Relaxed structures from a DFT study of the etch step (*O)SiF3 + FNO(g) → *ONO + SiF4(g) (FNO breaking the last Si-O back bond; once the site has reacted with 1 HF) on α-quartz SiO2(0001) with 9.7 F per nm²

They can include metastable forms, forms that only their symmetry keeps from distorting, and reference structures, such as a clean host or a free molecule. Many lattices were held, and may come from another functional. Learned potentials proposed many of the starting structures, and made any amorphous part.

A slab (16 F, 15 H, 1 N, 71 O and 35 Si atoms), relaxed in r2SCAN+rVV10 with the first 56 atoms held:
138
Lattice="12.8783 0 0 -6.4392 11.153 0 0 0 25" pbc="T T F"
O 4.898 0.035 6
H 0.004 0.703 6.009
O 0.299 1.628 6
H 8.283 2.296 6.009
O 8.578 3.221 6
H 3.683 3.89 6.009
O 3.978 4.815 6
H -0.916 5.483 6.009
O -0.621 6.408 6
H 7.363 7.076 6.009
O 7.658 8.001 6
H 2.764 8.669 6.009
O 3.058 9.595 6
H -1.836 10.263 6.009
H 6.634 0.006 6.192
H 2.035 1.599 6.192
H 10.314 3.192 6.192
H 5.714 4.786 6.192
H 1.115 6.379 6.192
H -3.484 7.972 6.192
H 4.794 9.565 6.192
O 7.541 0.274 6.441
O 2.942 1.867 6.441
O -1.658 3.46 6.441
O 6.621 5.053 6.441
O 2.022 6.647 6.441
O -2.578 8.24 6.441
O 5.701 9.833 6.441
Si 4.106 0.968 7.098
Si -0.493 2.562 7.098
Si 7.786 4.155 7.098
Si 3.187 5.748 7.098
Si -1.413 7.341 7.098
Si 6.866 8.935 7.098
Si 2.267 10.528 7.098
O 9.677 0.513 7.697
O 5.077 2.107 7.697
O 0.478 3.7 7.697
O 8.757 5.293 7.697
O 4.157 6.887 7.697
O -0.442 8.48 7.697
O -5.042 10.073 7.697
O -0.869 1.538 8.291
O 7.41 3.131 8.291
O 2.81 4.724 8.291
O -1.789 6.317 8.291
O 6.49 7.911 8.291
O 1.891 9.504 8.291
O -2.709 11.097 8.291
Si 10.744 0.739 8.89
Si 6.144 2.333 8.89
Si 1.545 3.926 8.89
Si -3.054 5.519 8.89
Si 5.225 7.113 8.89
Si 0.625 8.706 8.89
Si -3.974 10.299 8.89
O 6.634 0.918 9.489
O 2.05 2.524 9.514
O 10.331 4.109 9.484
O 5.718 5.702 9.494
O 1.126 7.296 9.489
O -3.466 8.891 9.488
O 4.8 10.477 9.485
O 10.044 1.576 10.084
O 5.448 3.17 10.087
O 0.846 4.767 10.083
O 9.125 6.365 10.085
O 4.492 7.938 10.067
O -0.079 9.54 10.086
O -4.672 11.141 10.078
Si 1.72 1.472 10.702
Si 9.997 3.073 10.678
Si 5.392 4.665 10.691
Si 0.805 6.26 10.688
Si -3.799 7.864 10.693
Si 4.434 9.432 10.664
Si -0.138 11.036 10.685
O 2.954 9.715 11.24
O 4.837 0.147 11.308
O 0.244 1.738 11.297
O 8.527 3.351 11.277
O 3.93 4.918 11.319
O -0.661 6.524 11.306
O 7.617 8.164 11.302
O 7.385 0.088 11.869
O 2.794 1.647 11.905
O -1.804 3.263 11.869
O 6.488 4.87 11.863
O 1.897 6.461 11.863
O -2.709 8.043 11.874
O 5.477 9.584 11.878
Si 4.135 0.987 12.499
Si -0.482 2.571 12.477
Si 7.81 4.179 12.465
Si 3.193 5.744 12.502
Si -1.395 7.35 12.486
Si 6.846 8.966 12.478
Si 2.266 10.528 12.455
O 9.704 0.5 13.046
O 5.119 2.158 13.043
O -5.096 10.172 13.002
O 0.497 3.704 13.064
O 8.789 5.315 13.06
O 4.18 6.868 13.108
O -0.412 8.484 13.087
O -0.863 1.562 13.686
O 7.458 3.166 13.674
O 2.786 4.748 13.701
O -1.772 6.351 13.698
O 6.501 7.947 13.686
O 1.922 9.517 13.665
O 3.869 0.013 13.752
H -5.417 10.659 13.772
Si 10.795 0.669 14.214
Si 6.251 2.256 14.187
Si -2.999 5.476 14.234
Si 5.314 7.029 14.242
Si 0.717 8.627 14.226
Si 1.569 3.877 14.264
F 6.802 0.824 14.553
F 5.905 5.621 14.631
F 1.275 7.219 14.649
F 4.953 10.426 14.642
F 2.088 2.446 14.686
F 10.417 4.065 14.68
F -2.782 9 15.145
Si -2.96 10.556 15.163
F 10.133 1.295 15.485
F 5.644 2.833 15.511
F 0.814 4.521 15.472
F 9.219 6.15 15.483
F 4.692 7.648 15.538
F 0.096 9.285 15.505
F -4.454 10.863 15.555
F 4.37 0.023 16.292
F 3.352 4.256 16.442
N 3.542 2.939 17.297
O 4.308 3.112 18.101

A slab (12 F, 15 H, 1 N, 71 O and 34 Si atoms), relaxed in r2SCAN+rVV10 with the first 56 atoms held:
133
Lattice="12.8783 0 0 -6.4392 11.153 0 0 0 25" pbc="T T F"
O 4.898 0.035 6
H 0.004 0.703 6.009
O 0.299 1.628 6
H 8.283 2.296 6.009
O 8.578 3.221 6
H 3.683 3.89 6.009
O 3.978 4.815 6
H -0.916 5.483 6.009
O -0.621 6.408 6
H 7.363 7.076 6.009
O 7.658 8.001 6
H 2.764 8.669 6.009
O 3.058 9.595 6
H -1.836 10.263 6.009
H 6.634 0.006 6.192
H 2.035 1.599 6.192
H 10.314 3.192 6.192
H 5.714 4.786 6.192
H 1.115 6.379 6.192
H -3.484 7.972 6.192
H 4.794 9.565 6.192
O 7.541 0.274 6.441
O 2.942 1.867 6.441
O -1.658 3.46 6.441
O 6.621 5.053 6.441
O 2.022 6.647 6.441
O -2.578 8.24 6.441
O 5.701 9.833 6.441
Si 4.106 0.968 7.098
Si -0.493 2.562 7.098
Si 7.786 4.155 7.098
Si 3.187 5.748 7.098
Si -1.413 7.341 7.098
Si 6.866 8.935 7.098
Si 2.267 10.528 7.098
O 9.677 0.513 7.697
O 5.077 2.107 7.697
O 0.478 3.7 7.697
O 8.757 5.293 7.697
O 4.157 6.887 7.697
O -0.442 8.48 7.697
O -5.042 10.073 7.697
O -0.869 1.538 8.291
O 7.41 3.131 8.291
O 2.81 4.724 8.291
O -1.789 6.317 8.291
O 6.49 7.911 8.291
O 1.891 9.504 8.291
O -2.709 11.097 8.291
Si 10.744 0.739 8.89
Si 6.144 2.333 8.89
Si 1.545 3.926 8.89
Si -3.054 5.519 8.89
Si 5.225 7.113 8.89
Si 0.625 8.706 8.89
Si -3.974 10.299 8.89
O 6.652 0.921 9.482
O 2.045 2.524 9.516
O 10.338 4.113 9.487
O 5.723 5.699 9.485
O 1.127 7.299 9.496
O -3.473 8.888 9.488
O 4.788 10.475 9.488
O 10.052 1.579 10.087
O 5.448 3.165 10.091
O 0.845 4.766 10.083
O 9.116 6.358 10.083
O 4.494 7.936 10.071
O -0.079 9.545 10.084
O -4.669 11.143 10.079
Si 1.718 1.473 10.708
Si 10.006 3.076 10.682
Si 5.389 4.665 10.68
Si 0.797 6.258 10.687
Si -3.827 7.858 10.685
Si 4.433 9.43 10.673
Si -0.132 11.043 10.678
O 4.842 0.185 11.277
O 0.243 1.747 11.304
O 8.531 3.351 11.272
O 3.923 4.929 11.298
O -0.678 6.517 11.289
O 7.591 8.149 11.293
O 2.949 9.703 11.253
O 7.373 0.084 11.88
O 2.8 1.656 11.901
O -1.798 3.27 11.876
O 6.476 4.86 11.862
O 1.877 6.446 11.878
O -2.738 8.034 11.872
O 5.475 9.599 11.882
Si 4.096 0.911 12.516
Si -0.491 2.553 12.495
Si 7.789 4.151 12.462
Si 3.198 5.749 12.489
Si -1.416 7.34 12.466
Si 6.856 9 12.476
Si 2.256 10.523 12.462
O -5.204 10.262 13
O 9.687 0.497 13.052
O 0.493 3.68 13.108
O 8.761 5.274 13.093
O 4.178 6.879 13.091
O -0.43 8.469 13.066
O 5.029 2.028 13.227
H -4.254 10.274 13.245
O 7.409 3.106 13.631
O -2.744 10.885 13.579
O -0.895 1.564 13.703
O 2.82 4.734 13.689
O -1.793 6.344 13.682
O 6.516 7.952 13.668
O 1.89 9.52 13.676
Si 10.777 0.655 14.227
Si 1.617 3.839 14.245
Si -3.008 5.464 14.24
Si 5.321 7.049 14.218
Si 0.68 8.629 14.218
Si 6.234 2.24 14.272
F 5.898 5.634 14.615
F 6.82 0.842 14.706
F 2.191 2.43 14.674
F 10.425 4.07 14.713
F 1.235 7.225 14.663
F 4.887 10.404 14.669
N -2.939 10.948 15.234
F 10.105 1.3 15.487
F 0.993 4.469 15.535
F 9.231 6.17 15.485
F 4.685 7.656 15.514
F 0.015 9.28 15.482
F 5.689 2.932 15.568
O 4.135 0.57 15.748

A slab (12 F, 15 H, 1 N, 71 O and 34 Si atoms), relaxed in r2SCAN+rVV10 with the first 56 atoms held:
133
Lattice="12.8783 0 0 -6.4392 11.153 0 0 0 25" pbc="T T F"
O 4.898 0.035 6
H 0.004 0.703 6.009
O 0.299 1.628 6
H 8.283 2.296 6.009
O 8.578 3.221 6
H 3.683 3.89 6.009
O 3.978 4.815 6
H -0.916 5.483 6.009
O -0.621 6.408 6
H 7.363 7.076 6.009
O 7.658 8.001 6
H 2.764 8.669 6.009
O 3.058 9.595 6
H -1.836 10.263 6.009
H 6.634 0.006 6.192
H 2.035 1.599 6.192
H 10.314 3.192 6.192
H 5.714 4.786 6.192
H 1.115 6.379 6.192
H -3.484 7.972 6.192
H 4.794 9.565 6.192
O 7.541 0.274 6.441
O 2.942 1.867 6.441
O -1.658 3.46 6.441
O 6.621 5.053 6.441
O 2.022 6.647 6.441
O -2.578 8.24 6.441
O 5.701 9.833 6.441
Si 4.106 0.968 7.098
Si -0.493 2.562 7.098
Si 7.786 4.155 7.098
Si 3.187 5.748 7.098
Si -1.413 7.341 7.098
Si 6.866 8.935 7.098
Si 2.267 10.528 7.098
O 9.677 0.513 7.697
O 5.077 2.107 7.697
O 0.478 3.7 7.697
O 8.757 5.293 7.697
O 4.157 6.887 7.697
O -0.442 8.48 7.697
O -5.042 10.073 7.697
O -0.869 1.538 8.291
O 7.41 3.131 8.291
O 2.81 4.724 8.291
O -1.789 6.317 8.291
O 6.49 7.911 8.291
O 1.891 9.504 8.291
O -2.709 11.097 8.291
Si 10.744 0.739 8.89
Si 6.144 2.333 8.89
Si 1.545 3.926 8.89
Si -3.054 5.519 8.89
Si 5.225 7.113 8.89
Si 0.625 8.706 8.89
Si -3.974 10.299 8.89
O 6.593 0.916 9.518
O 2.047 2.514 9.487
O 10.321 4.107 9.487
O 5.732 5.707 9.489
O 1.124 7.293 9.488
O -3.465 8.89 9.482
O 4.801 10.476 9.478
O 10.05 1.574 10.09
O 5.451 3.181 10.079
O 0.862 4.754 10.093
O 9.127 6.365 10.085
O 4.505 7.94 10.076
O -0.076 9.537 10.09
O -4.671 11.141 10.081
Si 1.736 1.478 10.693
Si 9.999 3.072 10.686
Si 5.409 4.671 10.688
Si 0.816 6.251 10.684
Si -3.781 7.865 10.691
Si 4.457 9.437 10.668
Si -0.148 11.023 10.716
O 0.271 1.76 11.312
O 8.534 3.336 11.305
O 3.946 4.935 11.309
O -0.662 6.468 11.291
O 7.647 8.165 11.327
O 2.984 9.717 11.263
O 4.841 0.075 11.401
O -2.661 8.044 11.844
O 7.403 0.088 11.872
O 2.832 1.683 11.863
O -1.791 3.275 11.866
O 6.506 4.881 11.859
O 1.905 6.459 11.862
O 5.521 9.617 11.861
Si 4.139 1.012 12.527
Si -0.467 2.595 12.48
Si 7.817 4.185 12.481
Si 3.217 5.761 12.491
Si -1.355 7.339 12.46
Si 6.88 9.001 12.481
Si 2.292 10.551 12.461
O 9.725 0.536 13.035
O 5.16 2.196 12.977
O -0.289 8.42 13.013
O -5.026 10.188 12.978
O 0.49 3.746 13.081
O 8.813 5.324 13.051
O 4.199 6.896 13.086
O -0.846 1.595 13.697
O 7.448 3.21 13.714
O 2.827 4.758 13.696
O -1.762 6.398 13.71
O 6.507 8.009 13.704
O 1.959 9.563 13.695
H -5.243 10.69 13.77
O 3.759 0.255 13.927
Si 10.806 0.704 14.214
Si 6.209 2.314 14.197
Si -2.992 5.516 14.234
Si 5.316 7.081 14.234
Si 0.781 8.607 14.2
N -2.503 9.9 14.174
Si 1.588 3.909 14.25
F 6.752 0.893 14.614
F 5.914 5.68 14.637
F 1.393 7.225 14.633
F 4.957 10.459 14.645
F 2.097 2.496 14.715
F 10.431 4.122 14.717
O -2.935 9.622 15.197
F 10.136 1.335 15.478
F 5.525 2.934 15.46
F 0.935 4.595 15.495
F 9.209 6.222 15.458
F 4.659 7.693 15.515
F 0.075 9.212 15.461

A slab (12 F, 15 H, 1 N, 71 O and 34 Si atoms), relaxed in r2SCAN+rVV10 with the first 56 atoms held:
133
Lattice="12.8783 0 0 -6.4392 11.153 0 0 0 25" pbc="T T F"
O 4.898 0.035 6
H 0.004 0.703 6.009
O 0.299 1.628 6
H 8.283 2.296 6.009
O 8.578 3.222 6
H 3.683 3.89 6.009
O 3.978 4.815 6
H -0.916 5.483 6.009
O -0.621 6.408 6
H 7.363 7.076 6.009
O 7.658 8.001 6
H 2.764 8.669 6.009
O 3.058 9.595 6
H -1.836 10.263 6.009
H 6.634 0.006 6.192
H 2.035 1.599 6.192
H 10.314 3.192 6.192
H 5.714 4.786 6.192
H 1.115 6.379 6.192
H -3.484 7.972 6.192
H 4.794 9.565 6.192
O 7.541 0.274 6.441
O 2.942 1.867 6.441
O -1.658 3.46 6.441
O 6.621 5.054 6.441
O 2.022 6.647 6.441
O -2.578 8.24 6.441
O 5.701 9.833 6.441
Si 4.106 0.968 7.098
Si -0.493 2.562 7.098
Si 7.786 4.155 7.098
Si 3.186 5.748 7.098
Si -1.413 7.342 7.098
Si 6.866 8.935 7.098
Si 2.267 10.528 7.098
O 9.677 0.514 7.697
O 5.077 2.107 7.697
O 0.478 3.7 7.697
O 8.757 5.293 7.697
O 4.157 6.887 7.697
O -0.442 8.48 7.697
O -5.042 10.073 7.697
O -0.869 1.538 8.291
O 7.41 3.131 8.291
O 2.81 4.724 8.291
O -1.789 6.317 8.291
O 6.49 7.911 8.291
O 1.891 9.504 8.291
O -2.709 11.097 8.291
Si 10.744 0.739 8.89
Si 6.144 2.333 8.89
Si 1.545 3.926 8.89
Si -3.054 5.519 8.89
Si 5.224 7.113 8.89
Si 0.625 8.706 8.89
Si -3.974 10.299 8.89
O 6.651 0.92 9.482
O 2.042 2.521 9.51
O 10.33 4.111 9.493
O 5.724 5.699 9.485
O 1.128 7.299 9.495
O -3.472 8.889 9.49
O 4.792 10.474 9.484
O 10.053 1.578 10.09
O 5.447 3.165 10.09
O 0.848 4.766 10.085
O 9.119 6.36 10.084
O 4.5 7.938 10.075
O -0.08 9.541 10.084
O -4.676 11.141 10.077
Si 1.712 1.472 10.702
Si 10.003 3.074 10.689
Si 5.393 4.665 10.681
Si 0.802 6.259 10.688
Si -3.821 7.859 10.688
Si 4.442 9.434 10.674
Si -0.134 11.039 10.675
O 4.833 0.167 11.266
O 0.24 1.746 11.305
O 8.531 3.34 11.291
O 3.927 4.929 11.298
O -0.671 6.518 11.295
O 7.6 8.148 11.305
O 2.96 9.708 11.258
O 7.372 0.079 11.876
O 2.8 1.657 11.889
O -1.796 3.274 11.879
O 6.481 4.86 11.861
O 1.885 6.45 11.877
O -2.729 8.039 11.873
O 5.492 9.61 11.877
Si 4.107 0.932 12.492
Si -0.489 2.555 12.497
Si 7.791 4.156 12.474
Si 3.204 5.75 12.49
Si -1.409 7.343 12.47
Si 6.865 9.004 12.481
Si 2.258 10.527 12.462
O -5.188 10.268 13.002
O 9.681 0.507 13.054
O 0.498 3.679 13.109
O 8.766 5.288 13.086
O 4.187 6.879 13.09
O -0.425 8.474 13.072
O 5.065 2.054 13.154
H -4.271 10.258 13.335
O -2.712 10.954 13.623
O -0.896 1.568 13.705
O 7.409 3.137 13.665
O 2.824 4.735 13.688
O -1.79 6.349 13.687
O 6.517 7.965 13.679
O 1.898 9.52 13.675
Si 10.774 0.661 14.228
Si 1.626 3.834 14.245
Si -3.017 5.485 14.245
Si 5.325 7.053 14.222
Si 0.691 8.627 14.22
Si 6.225 2.242 14.255
F 5.908 5.642 14.62
F 6.82 0.841 14.667
F 2.201 2.425 14.665
F 10.401 4.096 14.745
F 1.246 7.221 14.657
F 4.882 10.406 14.662
N 4.018 0.184 15.18
F 10.107 1.302 15.492
F 1.003 4.463 15.537
F 9.212 6.217 15.469
F 4.682 7.656 15.516
F 0.032 9.275 15.489
F 5.631 2.888 15.551
O -2.86 10.542 15.854

A slab (12 F, 15 H, 1 N, 71 O and 34 Si atoms), relaxed in r2SCAN+rVV10 with the first 56 atoms held:
133
Lattice="12.8783 0 0 -6.4392 11.153 0 0 0 25" pbc="T T F"
O 4.898 0.035 6
H 0.004 0.703 6.009
O 0.299 1.628 6
H 8.283 2.296 6.009
O 8.578 3.221 6
H 3.683 3.89 6.009
O 3.978 4.815 6
H -0.916 5.483 6.009
O -0.621 6.408 6
H 7.363 7.076 6.009
O 7.658 8.001 6
H 2.764 8.669 6.009
O 3.058 9.595 6
H -1.836 10.263 6.009
H 6.634 0.006 6.192
H 2.035 1.599 6.192
H 10.314 3.192 6.192
H 5.714 4.786 6.192
H 1.115 6.379 6.192
H -3.484 7.972 6.192
H 4.794 9.565 6.192
O 7.541 0.274 6.441
O 2.942 1.867 6.441
O -1.658 3.46 6.441
O 6.621 5.053 6.441
O 2.022 6.647 6.441
O -2.578 8.24 6.441
O 5.701 9.833 6.441
Si 4.106 0.968 7.098
Si -0.493 2.562 7.098
Si 7.786 4.155 7.098
Si 3.187 5.748 7.098
Si -1.413 7.341 7.098
Si 6.866 8.935 7.098
Si 2.267 10.528 7.098
O 9.677 0.513 7.697
O 5.077 2.107 7.697
O 0.478 3.7 7.697
O 8.757 5.293 7.697
O 4.157 6.887 7.697
O -0.442 8.48 7.697
O -5.042 10.073 7.697
O -0.869 1.538 8.291
O 7.41 3.131 8.291
O 2.81 4.724 8.291
O -1.789 6.317 8.291
O 6.49 7.911 8.291
O 1.891 9.504 8.291
O -2.709 11.097 8.291
Si 10.744 0.739 8.89
Si 6.144 2.333 8.89
Si 1.545 3.926 8.89
Si -3.054 5.519 8.89
Si 5.225 7.113 8.89
Si 0.625 8.706 8.89
Si -3.974 10.299 8.89
O 6.65 0.92 9.482
O 2.041 2.52 9.508
O 10.329 4.112 9.492
O 5.725 5.7 9.486
O 1.128 7.298 9.494
O -3.473 8.889 9.488
O 4.791 10.476 9.486
O 10.053 1.579 10.089
O 5.449 3.166 10.09
O 0.848 4.765 10.085
O 9.119 6.361 10.083
O 4.5 7.939 10.074
O -0.079 9.54 10.084
O -4.675 11.141 10.077
Si 1.712 1.472 10.701
Si 10.003 3.074 10.688
Si 5.395 4.665 10.682
Si 0.802 6.258 10.687
Si -3.82 7.86 10.687
Si 4.443 9.434 10.676
Si -0.134 11.039 10.674
O 4.833 0.166 11.265
O 0.24 1.746 11.303
O 8.531 3.34 11.292
O 3.929 4.93 11.3
O -0.671 6.517 11.292
O 7.602 8.151 11.306
O 2.96 9.707 11.259
O 7.371 0.08 11.876
O 2.799 1.659 11.887
O -1.796 3.274 11.877
O 6.483 4.859 11.863
O 1.884 6.448 11.876
O -2.727 8.04 11.87
O 5.492 9.608 11.879
Si 4.106 0.931 12.491
Si -0.489 2.555 12.495
Si 7.793 4.153 12.476
Si 3.202 5.75 12.491
Si -1.407 7.343 12.467
Si 6.864 9.003 12.485
Si 2.258 10.528 12.462
O -5.192 10.265 13.013
O 9.682 0.509 13.052
O 0.497 3.68 13.107
O 8.768 5.283 13.09
O 4.181 6.881 13.094
O -0.422 8.473 13.068
O 5.066 2.051 13.154
H -4.27 10.263 13.332
O -2.718 10.954 13.621
O -0.896 1.568 13.703
O 7.408 3.134 13.667
O 2.824 4.733 13.689
O -1.788 6.35 13.685
O 6.516 7.959 13.678
O 1.898 9.524 13.677
Si 10.773 0.663 14.227
Si 1.622 3.836 14.245
Si -3.015 5.489 14.248
Si 5.322 7.051 14.223
Si 0.691 8.628 14.218
Si 6.223 2.24 14.256
F 5.897 5.636 14.618
F 6.816 0.839 14.673
F 2.194 2.426 14.668
F 1.249 7.223 14.655
F 4.881 10.408 14.664
F 10.405 4.105 14.76
N 3.998 0.195 15.182
F 10.106 1.307 15.488
F 0.998 4.467 15.535
F 9.212 6.233 15.465
F 4.687 7.654 15.521
F 0.029 9.273 15.487
F 5.624 2.887 15.55
O -2.912 10.575 15.859
